Relaxed point defects in CdZn3S4 (I-42m)

Each is one defect in a periodic cell, named by the atoms that it adds and removes. Nearby atoms may have rearranged, and its site needn't be the most stable one. Unless it was free, the lattice is the bulk crystal's, which may come from another functional.

P in place of one S atom (Cd6PS23Zn18, charge -1), loosely relaxed in r2SCAN:
48
Lattice="2.7577 -8.2732 -5.4909 2.7577 8.2732 -5.4909 8.2732 -2.7577 5.4909" pbc="T T T"
Zn 5.512 -2.733 -8.252
S 4.236 -4.203 -6.966
S 6.814 -1.307 -6.922
S 4.204 1.295 -6.918
Zn 5.487 -5.546 -5.472
Cd 2.768 -2.79 -5.482
Cd 8.293 -2.748 -5.491
Zn 5.516 -0.007 -5.495
Cd 2.817 -8.213 -5.43
P 4.237 -6.797 -4.055
S 6.846 -4.198 -4.051
S 12.31 -4.22 -4.061
S 6.827 1.299 -4.058
S 4.222 4.235 -4.07
S 4.224 -1.306 -4.049
S 9.753 -1.291 -4.045
Zn 5.478 -8.225 -2.795
Zn 2.812 -5.561 -2.786
Zn 5.522 2.766 -2.773
Zn 8.266 -5.522 -2.748
Zn 5.519 -2.782 -2.744
Zn 11.037 -2.77 -2.737
Zn 2.754 -0.004 -2.745
Zn 8.269 -0.009 -2.749
S 9.558 -9.588 -1.456
S 1.441 -1.462 -1.472
S 4.068 1.479 -1.482
S 6.979 4.045 -1.455
S 7.009 -6.994 -1.435
S 9.57 -4.065 -1.432
S 4.041 -4.026 -1.425
S 6.973 -1.461 -1.441
S 9.558 1.458 -1.446
Zn 8.309 -8.269 0.003
Cd 5.52 -5.52 -0.046
Zn 8.274 -2.762 0.002
Zn 2.756 -2.718 -0.013
Cd 5.479 0.003 -0.003
Cd 11.025 0.002 0.007
Zn 8.269 2.754 0.001
S 6.969 -4.061 1.428
S 6.971 1.451 1.429
S 9.566 -6.971 1.468
S 4.061 -1.474 1.457
S 9.556 -1.455 1.452
Zn 8.267 -5.518 2.735
Zn 5.515 -2.763 2.737
Zn 8.262 0.004 2.77

P in place of one S atom (Cd6PS23Zn18, charge +1), relaxed in r2SCAN:
48
Lattice="2.7577 -8.2732 -5.4909 2.7577 8.2732 -5.4909 8.2732 -2.7577 5.4909" pbc="T T T"
Zn 5.523 -2.723 -8.293
S 4.122 -4.157 -7.105
S 6.788 -1.249 -6.975
S 4.233 1.286 -6.946
Zn 5.314 -5.693 -5.971
Cd 8.507 -2.501 -5.757
Zn 5.509 0.007 -5.48
Cd 2.769 2.757 -5.504
Cd 8.296 2.767 -5.415
Zn 5.513 5.611 -5.373
Zn 11.115 -0.003 -5.342
S 12.421 -4.108 -4.104
S 4.217 -1.381 -4.131
S 9.738 -1.317 -3.99
S 6.811 1.278 -4.034
S 4.209 4.238 -4.048
S 6.224 -4.802 -3.876
P 4.634 -6.376 -3.828
Zn 2.756 -0.061 -2.878
Zn 5.519 2.774 -2.798
Zn 5.591 -8.185 -2.692
Zn 8.215 -5.668 -2.707
Zn 5.362 -2.825 -2.696
Zn 11.05 -2.797 -2.734
Zn 8.243 -0.007 -2.721
Zn 11.031 2.775 -2.691
Zn 2.824 -5.454 -2.631
S 4.086 1.379 -1.598
S 9.511 -4.1 -1.532
S 6.941 -1.546 -1.524
S 7.001 4.036 -1.469
S 9.597 -9.504 -1.416
S 1.509 -1.423 -1.423
S 9.554 1.462 -1.431
S 7.036 -7.033 -1.264
S 4.013 -4.001 -1.245
Zn 8.26 -2.793 -0.057
Cd 5.504 -0.048 -0.063
Cd 0.117 0.128 -0.064
Cd 10.952 -5.557 -0.038
Zn 8.326 2.801 0.014
S 6.925 1.492 1.346
S 9.546 -1.482 1.383
S 7.019 -4.037 1.474
S 4.1 -1.409 1.529
S 9.611 -6.956 1.557
Zn 8.208 0.005 2.609
Zn 5.579 -2.741 2.755

P in place of one S atom (Cd6PS23Zn18, charge +3), relaxed in r2SCAN:
48
Lattice="2.7577 -8.2732 -5.4909 2.7577 8.2732 -5.4909 8.2732 -2.7577 5.4909" pbc="T T T"
Zn 5.838 -2.428 -8.544
Zn 8.598 -0.35 -7.917
Zn 5.697 2.874 -7.859
S 4.317 1.295 -6.951
S 6.845 -1.321 -6.85
S 3.905 -4.751 -6.35
Zn 6.016 -5.338 -5.654
Cd 13.575 -2.635 -5.555
Zn 10.879 -0.118 -5.64
Cd 2.784 2.709 -5.503
Zn 5.408 5.528 -5.453
Cd 8.343 -2.849 -5.419
Zn 5.512 0.019 -5.439
Cd 8.246 2.719 -5.439
P 3.127 -5.816 -4.658
S 12.337 -4.23 -4.039
S 4.24 -1.288 -4.007
S 9.741 -1.322 -4.041
S 6.829 1.264 -4.026
S 4.216 4.154 -4.01
S 6.847 -4.237 -3.93
Zn 8.163 5.343 -2.907
Zn 8.287 -0.025 -2.757
Zn 8.385 -5.543 -2.726
Zn 5.56 -2.691 -2.71
Zn 11.08 -2.726 -2.746
Zn 2.742 -0.004 -2.736
Zn 5.577 2.698 -2.717
Zn 10.784 3.051 -2.454
S 9.31 -9.667 -1.654
S 6.938 -6.912 -1.481
S 9.616 -4.03 -1.452
S 7.031 -1.453 -1.429
S 1.409 -1.366 -1.359
S 4.14 1.367 -1.444
S 9.607 1.414 -1.446
S 6.988 3.986 -1.432
S 4.14 -3.893 -1.295
Zn 8.328 -2.728 -0.014
Zn 8.311 2.694 -0.006
Cd 10.961 -5.349 0.107
Cd 5.627 -0.024 0.068
S 9.69 -7.316 1.235
S 7.023 -4.09 1.366
S 4.024 -1.475 1.38
S 9.602 -1.463 1.465
S 7.069 1.451 1.496
Zn 8.156 -0.183 2.723

P in place of one S atom (Cd6PS23Zn18, atomic moments summing to 0.6 μB), loosely relaxed in r2SCAN:
48
Lattice="2.7577 -8.2732 -5.4909 2.7577 8.2732 -5.4909 8.2732 -2.7577 5.4909" pbc="T T T"
Zn 5.531 -2.742 -8.24
Zn 5.452 2.687 -8.212
S 4.23 -4.21 -6.961
S 6.828 -1.275 -6.941
S 4.166 1.282 -6.891
Zn 5.532 -5.605 -5.579
Cd 8.254 -2.761 -5.495
Zn 5.511 -0.011 -5.493
Zn 11.048 0 -5.447
S 6.774 -4.274 -4.067
S 12.36 -4.182 -4.062
S 4.217 -1.313 -4.052
S 6.825 1.292 -4.071
S 4.232 4.237 -4.06
P 4.277 -6.781 -3.992
S 9.726 -1.31 -4.04
Zn 5.505 -2.787 -2.758
Zn 2.757 -0.002 -2.764
Zn 5.55 2.775 -2.788
Zn 8.265 5.518 -2.75
Zn 5.574 -8.205 -2.707
Zn 8.268 -5.521 -2.744
Zn 11.025 -2.775 -2.741
Zn 8.261 -0.003 -2.745
Zn 11.024 2.783 -2.721
S 9.527 -9.529 -1.479
S 4.028 -4.071 -1.461
S 6.967 -1.48 -1.462
S 4.107 1.453 -1.514
S 6.971 4.066 -1.451
S 7.029 -6.962 -1.389
S 9.567 -4.066 -1.443
S 1.455 -1.415 -1.422
S 9.558 1.467 -1.446
Cd 10.999 -10.91 -0.036
Cd 5.523 -5.501 -0.007
Cd 11.027 -5.541 0.005
Zn 8.269 -2.763 -0.008
Zn 2.768 -2.734 -0.008
Cd 5.523 0.001 -0.006
Cd 11.004 0.019 0.026
Zn 8.283 2.783 -0.009
S 6.977 -4.041 1.447
S 4.06 -1.447 1.443
S 6.985 1.487 1.427
S 9.558 -6.962 1.486
S 9.547 -1.464 1.45
Zn 8.266 0.018 2.742

P in place of one S atom (Cd6PS23Zn18, charge +2, atomic moments summing to 0.6 μB), loosely relaxed in r2SCAN:
48
Lattice="2.7577 -8.2732 -5.4909 2.7577 8.2732 -5.4909 8.2732 -2.7577 5.4909" pbc="T T T"
Zn 5.854 -2.418 -8.558
Zn 8.623 -0.297 -7.939
S 4.295 1.361 -6.984
S 6.849 -1.259 -6.887
S 3.826 -4.819 -6.285
Zn 5.986 -5.522 -5.504
Zn 10.968 0.029 -5.459
Zn 5.509 0.095 -5.48
Cd 8.221 2.785 -5.492
Zn 5.463 5.507 -5.52
Cd 8.318 -2.786 -5.434
P 3.759 -6.207 -4.673
S 4.267 -1.267 -4.06
S 12.339 -4.206 -4.024
S 9.736 -1.304 -4.025
S 6.84 1.299 -4.038
S 4.226 4.173 -4.043
S 6.871 -4.212 -3.94
Zn 2.678 -5.303 -2.765
Zn 8.184 5.418 -2.795
Zn 8.39 -5.513 -2.702
Zn 5.501 -2.711 -2.706
Zn 11.074 -2.702 -2.711
Zn 2.748 -0.043 -2.746
Zn 8.274 -0.012 -2.74
Zn 5.578 2.737 -2.736
Zn 10.877 2.802 -2.695
S 9.34 -9.642 -1.457
S 1.429 -1.49 -1.475
S 4.152 1.372 -1.475
S 6.975 -6.904 -1.449
S 4.039 -4.004 -1.442
S 9.639 -4.033 -1.42
S 7.012 -1.479 -1.442
S 9.524 1.438 -1.402
S 6.957 4.014 -1.4
Zn 8.289 -2.766 0.01
Cd 11.011 -0.03 -0.021
Zn 8.286 2.723 0.034
Cd 5.638 -0.022 0.05
Cd 10.943 -5.433 0.167
S 6.939 -4.038 1.412
S 4.043 -1.476 1.384
S 9.386 -6.882 1.481
S 9.586 -1.477 1.477
S 7.064 1.433 1.533
Zn 8.136 -0.229 2.769
Cd 8.207 -2.788 5.362
